Relaxed structures: amorphous W45B40Ir10Mo5

A learned potential made each cell by melting and quenching, and DFT then relaxed it at 0 K.

A cell of the glass, with its volume free (40 B, 10 Ir, 5 Mo and 45 W atoms), relaxed in r2SCAN:
100
Lattice="10.6433 0 0 0 10.6433 0 0 0 10.6433" pbc="T T T"
W 10.352 0.504 0.091
W 3.114 8.667 0.14
B 1.557 5.289 0.163
Ir 3.585 6.079 0.205
B 0.741 2.519 0.342
B 8.208 1.136 0.41
Mo 6.349 2.785 0.636
W 5.855 8.605 0.75
W 4.558 0.489 0.971
W 9.211 3.229 1.098
B 7.598 4.824 1.128
W 0.014 8.481 1.123
B 7.033 0.033 1.237
B 2.497 4.466 1.276
B 7.142 6.582 1.441
B 5.308 6.63 1.534
Ir 2.608 2.311 1.864
B 0.305 2.044 2.032
W 4.76 4.517 2.03
W 2.145 10.091 2.102
B 0.144 0.17 2.189
Mo 0.918 5.971 2.179
B 4.825 2.296 2.325
W 8.81 0.867 2.581
W 8.955 5.832 2.63
B 4.554 9.713 2.634
Ir 3.823 7.834 2.709
W 7.963 8.878 2.682
B 2.573 4.215 2.89
B 1.45 8.046 3.009
Ir 7.275 3.368 3.091
B 9.931 7.768 3.074
W 6.23 0.748 3.24
W 6.372 6.902 3.515
W 9.832 3.187 3.879
W 3.733 0.783 3.962
B 5.956 4.736 3.962
W 10.418 9.667 4.008
W 1.109 1.279 4.058
B 2.362 6.895 4.078
W 4.147 3.3 4.338
B 10.377 5.097 4.323
B 8.724 7.374 4.292
B 7.839 1.879 4.521
Ir 4.218 5.953 4.606
Ir 1.757 4.741 4.69
W 5.514 9.311 4.708
B 9.65 1.22 4.949
W 0.308 7.018 4.93
W 2.34 9.156 4.936
B 7.519 8.321 5.005
W 8.267 5.293 5.184
Ir 8.114 10.425 5.255
W 5.854 1.557 5.829
B 10.614 2.33 5.96
B 2.439 0.573 6.075
B 4.022 10.496 6.086
Mo 5.969 4.43 6.155
B 3.399 4.569 6.171
W 5.967 7.172 6.338
Ir 2.054 2.678 6.397
Mo 0.237 0.034 6.531
W 8.411 2.6 6.516
B 4.09 8.585 6.456
W 2.639 6.873 6.6
W 9.017 7.632 6.619
B 0.815 8.48 6.604
W 10.505 4.668 6.708
B 7.321 8.983 6.662
B 4.278 3.136 6.816
B 0.498 6.853 7.232
W 5.601 9.904 7.558
B 7.008 1.284 7.722
Ir 3.922 1.346 7.938
W 2.453 9.529 7.919
W 8.077 5.219 7.978
B 5.966 5.896 8.081
W 8.608 10.483 8.074
W 3.95 5.074 8.247
W 0.38 2.197 8.383
B 10.017 6.28 8.41
W 6.095 3.162 8.508
W 4.479 7.685 8.682
W 7.235 7.925 8.779
W 10.276 8.605 8.802
B 0.656 10.635 8.753
Mo 8.524 2.364 9.215
W 1.521 6.848 9.301
B 4.379 9.993 9.523
W 6.372 0.552 9.704
W 10.449 4.431 9.685
W 2.476 3.5 9.817
B 4.44 2.142 9.934
B 1.261 9.505 10.025
W 2.364 0.888 10.091
B 8.019 4.336 10.104
B 4.684 3.905 10.221
W 6.172 5.671 10.23
W 8.986 6.533 10.558
Ir 8.324 9.343 10.628

A cell of the glass, with its volume free (40 B, 10 Ir, 5 Mo and 45 W atoms), relaxed in r2SCAN:
100
Lattice="10.6397 0 0 0 10.6397 0 0 0 10.6397" pbc="T T T"
B 7.318 2.789 0.172
W 1.334 6.892 0.185
B 3 8.51 0.246
W 5.165 3.335 0.422
B 3.029 5.102 0.423
W 6.902 5.377 0.485
B 2.912 3.217 0.663
W 9.206 3.667 0.823
Mo 7.662 10.565 0.762
B 9.979 0.038 0.935
B 5.246 0.823 1.073
W 1.095 1.748 1.239
B 5.891 7.359 1.339
W 9.852 8.357 1.451
B 1.773 8.563 1.748
B 6.795 8.857 1.717
B 7.223 3.18 1.851
W 3.39 10.133 1.862
W 3.575 7.119 2.044
W 10.018 5.657 2.227
B 5.751 10.151 2.173
W 9.109 1.505 2.336
W 1.893 4.443 2.306
Ir 7.736 7.118 2.449
W 3.738 2.171 2.486
B 7.771 4.851 2.483
B 10.599 3.424 2.707
W 0.484 10.182 2.815
Ir 6.444 1.343 2.931
Ir 5.816 4.049 3.166
B 2.299 0.721 3.409
W 1.092 7.134 3.373
B 4.657 5.757 3.466
W 5.455 8.35 3.56
B 2.857 5.765 3.694
Mo 8.185 9.712 3.678
B 8.433 5.692 3.916
W 8.717 3.508 4.031
B 9.61 0.705 4.234
W 2.513 9.018 4.24
W 0.781 2.088 4.336
B 3.822 7.067 4.349
B 7.983 1.303 4.438
Ir 4.368 0.19 4.469
B 5.401 2.422 4.527
W 3.509 3.878 4.528
B 7.218 6.96 4.543
B 2.97 1.765 4.842
W 0.365 4.823 4.829
W 9.441 7.549 4.752
Ir 0.066 10.071 5.377
W 6.552 0.012 5.605
W 5.456 5.996 5.582
W 2.568 5.925 5.898
W 8.074 5.359 6.048
Ir 7.31 2.606 6.106
Ir 4.105 8.322 6.215
W 2.401 0.124 6.448
W 1.001 7.817 6.39
W 6.921 8.25 6.39
B 9.007 9.227 6.392
B 0.365 1.25 6.561
W 4.706 2.137 6.639
W 2.011 3.053 6.581
B 4.248 4.295 6.693
W 9.867 3.185 6.862
B 6.114 4.215 6.852
B 6.534 1.024 7.572
B 9.734 1.07 7.723
Ir 9.216 7.398 7.656
B 8.192 1.726 7.842
Ir 4.167 6.102 7.924
B 9.169 5.131 7.983
W 0.812 5.431 8.008
B 3.219 1.456 8.11
W 0.107 9.789 8.114
W 4.773 10.224 8.06
W 6.778 6.262 8.318
Mo 7.991 10.055 8.341
W 2.756 8.295 8.611
B 6.23 8.474 8.634
B 0.599 7.589 8.65
B 2.442 10.557 8.692
W 1.068 1.789 8.781
W 7.594 3.695 8.792
W 3.349 3.675 8.928
B 9.873 3.861 9.063
B 5.474 4.752 9.342
B 2.565 5.691 9.451
Ir 6.215 1.286 9.721
B 10.082 8.169 9.806
W 9.368 1.555 9.906
Mo 9.369 5.925 10.046
B 9.43 9.743 10.185
W 3.495 1.172 10.295
Mo 4.507 6.671 10.349
W 7.616 7.986 10.31
W 1.018 4.114 10.393
W 1.215 9.95 10.535
W 5.16 9.352 10.575

A cell of the glass, with its volume free (40 B, 10 Ir, 5 Mo and 45 W atoms), relaxed in r2SCAN:
100
Lattice="10.6615 0 0 0 10.6615 0 0 0 10.6615" pbc="T T T"
W 3.302 1.791 0.14
B 9.705 6.427 0.172
W 0.561 2.842 0.289
W 6.524 8.518 0.278
W 1.245 10.316 0.512
Ir 5.385 5.624 0.628
W 3.251 7.703 0.586
B 4.967 3.319 0.807
W 6.325 1.46 1.033
Ir 8.468 3.167 1.112
B 8.018 10.224 1.102
W 2.953 4.445 1.332
W 4.272 10.163 1.256
B 9.808 10.189 1.544
W 7.932 6.269 1.567
B 10.47 1.262 1.727
W 10.641 4.989 1.714
B 1.782 6.23 1.756
W 0.289 7.854 1.797
B 6.501 9.99 2.028
B 2.471 0.501 2.314
B 2.229 9.186 2.258
B 9.883 2.766 2.642
W 6.373 3.831 2.608
W 5.3 7.85 2.645
W 4.171 1.886 2.697
B 8.629 4.522 2.802
B 5.986 5.886 2.817
Mo 8.521 8.811 2.821
W 1.504 2.508 2.913
W 8.383 0.951 3.033
Ir 2.846 7.125 3.275
Mo 0.529 10.549 3.291
B 3.312 3.842 3.434
B 10.159 4.127 3.782
Ir 3.402 9.814 3.863
W 9.628 6.318 4.015
Ir 6.086 9.777 4.084
Ir 6.352 1.812 4.418
W 0.941 8.318 4.394
Mo 1.583 4.839 4.482
W 4.487 5.497 4.493
W 7.207 7.07 4.599
B 4.469 0.786 4.717
B 8.004 9.745 4.739
B 9.488 10.527 4.683
W 10.117 2.17 4.881
W 7.998 4.175 4.867
B 5.785 3.758 5.15
Ir 3.623 2.817 5.236
B 10.22 4.474 5.576
B 0.24 6.721 5.837
W 5.012 7.833 5.821
W 9.239 8.474 6.039
B 6.956 9.133 6.026
W 2.84 0.348 6.288
W 0.35 10.584 6.304
W 8.184 0.613 6.424
W 2.521 6.993 6.39
W 1.422 2.826 6.521
B 4.594 4.008 6.616
B 0.68 8.28 6.56
W 6.428 5.349 6.695
W 5.32 10.633 6.684
B 4.27 5.751 6.919
W 8.958 6.031 6.9
B 7.101 7.481 6.933
W 6.294 2.505 7.036
B 10.173 1.767 7.236
Ir 8.863 3.344 7.237
B 3.661 8.914 7.19
B 1.986 9.087 7.168
W 0.728 5.257 7.553
W 3.78 2.051 8.051
B 9.701 0.399 8.189
B 2.985 5.83 8.222
B 8.995 7.91 8.243
Ir 7.194 9.158 8.198
B 0.117 3.156 8.517
W 4.836 7.344 8.586
Mo 0.222 9.125 8.558
B 7.969 0.641 8.681
W 1.123 1.185 8.775
W 4.992 4.486 8.848
B 9.872 6.633 9.019
W 3.026 9.961 9.087
W 2.268 3.9 9.198
Mo 7.49 6.54 9.328
W 5.587 0.297 9.389
Ir 7.339 2.691 9.389
W 9.338 4.482 9.644
B 5.27 2.451 9.906
B 3.517 5.815 9.966
W 1.198 6.242 10.147
B 4.631 9.006 10.059
B 7.584 10.302 10.077
B 1.472 8.392 10.19
W 9.402 0.862 10.391
W 9.187 8.568 10.518
B 7.158 4.566 10.556

A cell of the glass, with its volume free (40 B, 10 Ir, 5 Mo and 45 W atoms), relaxed in r2SCAN:
100
Lattice="10.6288 0 0 0 10.6288 0 0 0 10.6288" pbc="T T T"
W 6.362 4.175 0.013
W 5.993 7.188 0.016
W 3.165 5.979 0.071
B 10.24 2.413 0.188
Mo 7.692 9.695 0.437
B 0.617 10.371 0.356
B 10.023 6.208 0.551
Ir 3.887 3.488 0.809
B 0.996 5.539 0.814
Mo 1.022 8.071 0.894
B 0.268 3.732 1.124
W 1.632 1.809 1.151
B 6.435 2.315 1.152
W 3.791 8.487 1.228
Ir 4.264 0.748 1.294
W 7.918 5.84 1.314
B 1.968 4.261 1.528
Ir 9.759 0.562 1.645
B 7.552 1.031 1.644
B 8.608 7.983 1.577
W 8.714 3.155 1.67
B 6.081 10.33 1.852
B 5.718 3.598 2.216
W 5.12 5.742 2.302
W 1.923 10.114 2.283
Ir 10.144 6.703 2.631
W 6.462 8.099 2.597
W 2.497 6.194 2.759
B 9.13 4.85 2.993
B 8.402 1.638 3.189
Mo 6.131 1.708 3.323
W 3.383 3.504 3.337
B 3.455 1.254 3.377
B 1.672 1.805 3.401
W 0.552 3.993 3.391
B 4.424 7.633 3.418
B 8.668 8.002 3.395
W 7.907 10.145 3.372
W 4.694 9.952 3.652
Ir 10.528 9.132 3.928
Ir 7.677 6.06 3.961
B 0.889 6.904 4.15
W 10.208 1.223 4.401
W 8.285 3.391 4.481
W 5.765 4.287 4.542
B 4.148 6.339 4.538
W 2.621 8.228 4.556
Ir 2.117 0.132 4.831
W 9.97 5.545 5.307
W 1.854 2.754 5.441
B 3.805 3.867 5.55
W 2.228 5.526 5.453
W 7.928 8.278 5.508
W 4.364 1.708 5.565
B 6.607 2.326 5.622
B 10.231 3.195 5.575
B 6.505 6.548 5.605
B 0.525 7.726 5.638
B 8.585 10.568 5.592
W 6.438 10.599 5.733
W 5.037 8.218 5.847
W 10.539 10.041 6.442
B 0.295 1.719 6.602
B 9 4.054 6.604
B 5.581 3.402 6.672
W 4.878 5.547 6.73
W 8.648 1.816 6.857
B 0.763 6.253 7.005
B 2.869 3.906 7.119
Mo 2.044 8.323 7.197
W 3.961 10.278 7.188
Ir 9.65 7.539 7.303
W 0.523 3.989 7.477
B 9.212 5.425 7.668
B 6.069 9.392 7.691
W 7.007 7.005 7.806
B 1.639 10.55 7.812
W 6.077 1.546 7.961
Ir 2.546 1.911 8.012
Ir 7.33 4.124 8.097
W 8.28 10.019 8.095
W 2.743 5.915 8.151
W 4.515 3.654 8.748
W 0.032 1.399 8.845
W 4.429 8.038 8.766
B 5.037 5.823 9.063
W 0.265 9.179 9.084
B 6.794 8.703 9.206
Mo 0.536 6.384 9.281
B 7.511 5.745 9.605
B 2.317 7.923 9.617
W 2.606 10.227 9.846
W 5.485 10.389 9.817
W 1.589 3.753 9.866
W 9.419 4.407 9.867
W 8.783 7.531 9.902
W 8.034 1.729 10.001
B 3.295 1.913 10.058
B 9.514 10.564 10.12
B 5.439 2.036 10.247

A cell of the glass, with its volume free (40 B, 10 Ir, 5 Mo and 45 W atoms), relaxed in r2SCAN:
100
Lattice="10.6387 0 0 0 10.6387 0 0 0 10.6387" pbc="T T T"
W 6.852 10.04 0.28
W 3.812 0.561 0.404
B 9.709 6.792 0.722
W 1.224 7.575 0.921
Ir 8.514 4.892 0.99
Ir 3.758 8.69 1.024
B 2.076 1.911 1.108
W 7.929 2 1.289
W 5.869 3.835 1.318
B 5.683 1.473 1.434
W 1.364 10.353 1.427
Ir 10.55 1.925 1.464
W 1.561 4.179 1.471
W 7.743 7.588 1.551
B 3.772 4.64 1.77
B 5.801 8.625 1.755
W 9.132 10.339 1.793
W 5.292 6.392 1.949
B 9.91 7.961 1.947
B 4.751 0.577 2.608
Mo 3.664 2.501 2.606
B 2.443 8.753 2.619
B 7.817 3.618 2.791
B 7.293 5.356 2.779
B 4.72 9.509 2.848
W 2.726 6.467 2.891
B 0.074 0.391 3.277
B 8.858 8.482 3.28
W 7.016 9.781 3.422
Ir 9.521 6.101 3.455
Ir 6.184 2.079 3.634
W 0.482 8.732 3.626
W 0.991 2.601 3.732
B 0.854 4.926 3.651
B 2.612 4.276 3.805
Mo 8.913 1.758 3.862
W 5.08 4.602 3.883
Ir 2.281 0.269 3.958
B 9.288 10.119 4.035
B 4.718 6.958 4.196
B 9.981 4.033 4.314
W 7.003 7.08 4.341
B 5.336 8.566 4.417
W 4.749 0.073 4.803
W 3.053 8.477 4.805
W 7.713 4.225 4.921
B 6.925 0.635 5.207
W 3.601 2.618 5.215
B 8.99 6.14 5.486
W 0.653 6.639 5.489
W 0.198 0.185 5.574
W 3.301 5.803 5.591
W 9.058 8.413 5.568
B 5.489 6.13 5.697
B 7.633 2.149 5.81
W 1.307 4.132 5.893
B 1.587 1.896 5.997
B 0.806 8.759 5.979
W 9.873 2.715 6.267
W 6.577 9.229 6.443
B 4.368 9.147 6.572
Ir 5.386 4.208 6.717
W 2.975 0.29 6.948
W 8.485 0.404 6.898
W 5.658 1.471 6.978
W 7.299 6.217 6.98
W 9.791 5.188 7.382
W 2.572 8.155 7.357
B 1.006 9.803 7.387
B 8.279 8.373 7.696
Mo 2.872 2.923 7.79
W 4.787 6.811 7.829
W 7.675 3.214 7.88
W 2.041 5.657 8.004
Mo 10.478 7.888 7.962
W 0.587 1.261 8.157
B 0.733 3.694 8.228
B 6.708 8.056 8.347
B 6.783 10.627 8.429
B 4.969 3.149 8.56
B 4.042 4.735 8.659
W 4.803 9.667 8.73
B 4.224 1.384 8.804
B 2.575 1.183 9.227
B 8.453 4.854 9.264
Ir 8.642 0.687 9.367
B 1.742 7.373 9.404
W 6.135 4.983 9.504
W 8.326 7.032 9.499
W 1.738 9.7 9.52
B 1.811 4.079 9.717
W 6.157 1.777 9.831
W 9.936 3.022 9.857
Mo 0.166 5.598 9.883
B 7.715 3.447 10.195
Ir 5.747 7.582 10.223
B 0.002 0.489 10.267
W 3.661 3.148 10.503
W 3.333 5.97 10.53
Ir 9.864 9.02 10.469

A cell of the glass, with its volume free (40 B, 10 Ir, 5 Mo and 45 W atoms), relaxed in r2SCAN:
100
Lattice="10.6248 0 0 0 10.6248 0 0 0 10.6248" pbc="T T T"
B 9.99 2.186 0.134
W 3.167 10.223 0.221
W 2.739 4.67 0.288
B 1.56 8.506 0.486
W 5.911 5.709 0.634
B 7.485 7.498 0.618
W 5.832 9.049 0.772
Ir 8.539 1.013 1.301
B 0.617 4.927 1.415
Ir 9.708 7.86 1.415
W 3.936 1.959 1.47
W 1.135 2.713 1.556
B 4.549 4.126 1.641
B 1.965 0.702 1.727
B 3.133 8.628 1.732
B 8.022 9.526 1.714
W 6.52 3.078 1.769
Mo 9.214 3.902 1.852
B 3.861 5.689 1.935
W 1.792 6.704 2.292
B 10.16 5.89 2.361
Ir 4.788 7.449 2.531
Mo 1.113 9.379 2.519
W 6.293 0.456 2.63
W 7.8 6.19 2.574
B 9.955 1.822 2.672
B 0.751 0.908 3
W 3.746 10.392 3.014
B 2.481 1.719 3.299
W 2.952 3.985 3.259
B 7.502 4.208 3.503
B 2.905 8.376 3.486
W 9.381 10.306 3.51
W 5.416 4.986 3.57
W 7.261 8.601 3.678
Ir 8.197 2.2 3.773
W 9.988 7.389 4.067
W 5.309 2.139 4.446
W 0.649 2.769 4.363
B 5.916 7.005 4.462
B 5.369 9.97 4.48
W 9.323 4.702 4.709
Ir 1.237 5.386 4.688
W 3.554 6.729 4.799
B 3.728 9.114 4.851
W 1.734 0.095 4.951
B 2.942 2.352 4.991
B 0.147 9.182 4.975
W 7.285 0.039 5.359
B 8.895 8.917 5.35
W 6.842 4.045 5.668
B 5.548 5.999 5.893
W 7.904 6.778 5.854
W 4.103 0.48 6.085
W 9.203 2.319 6.124
W 3.937 4.197 6.071
B 10.174 6.365 6.125
Ir 1.39 7.803 6.152
Mo 5.407 8.404 6.181
B 6.916 1.969 6.272
B 0.307 3.9 6.435
B 2.183 5.753 6.447
Ir 9.966 10.423 6.586
B 3.152 9.047 6.676
W 1.647 1.992 6.852
W 7.706 8.924 7.364
B 2.388 10.519 7.436
B 7.615 3.062 7.613
W 9.1 4.798 7.59
W 3.74 6.817 7.712
W 5.297 2.311 7.796
B 1.34 6.641 7.959
W 7.664 0.849 8.107
B 3.413 1.18 8.102
Ir 1.799 4.522 8.11
W 6.321 5.029 8.116
B 7.876 6.71 8.114
Ir 9.906 7.459 8.081
B 0.906 0.287 8.306
B 3.982 4.393 8.324
W 10.184 2.189 8.473
W 4.5 9.776 8.592
B 9.712 10.551 8.675
W 1.828 8.752 8.789
W 6.164 7.529 9.223
B 6.573 9.725 9.195
B 4.559 5.674 9.47
B 4.136 1.338 9.676
W 2.121 2.224 9.709
B 8.925 1.02 9.903
Mo 7.835 3.326 9.941
W 4.988 3.475 10.089
Ir 10.54 4.145 10.12
W 8.581 6.007 10.085
B 10.546 8.492 10.071
Mo 8.475 9.365 10.148
W 0.889 6.518 10.156
W 6.15 0.924 10.404
W 0.462 0.107 10.523
W 3.587 7.406 10.543
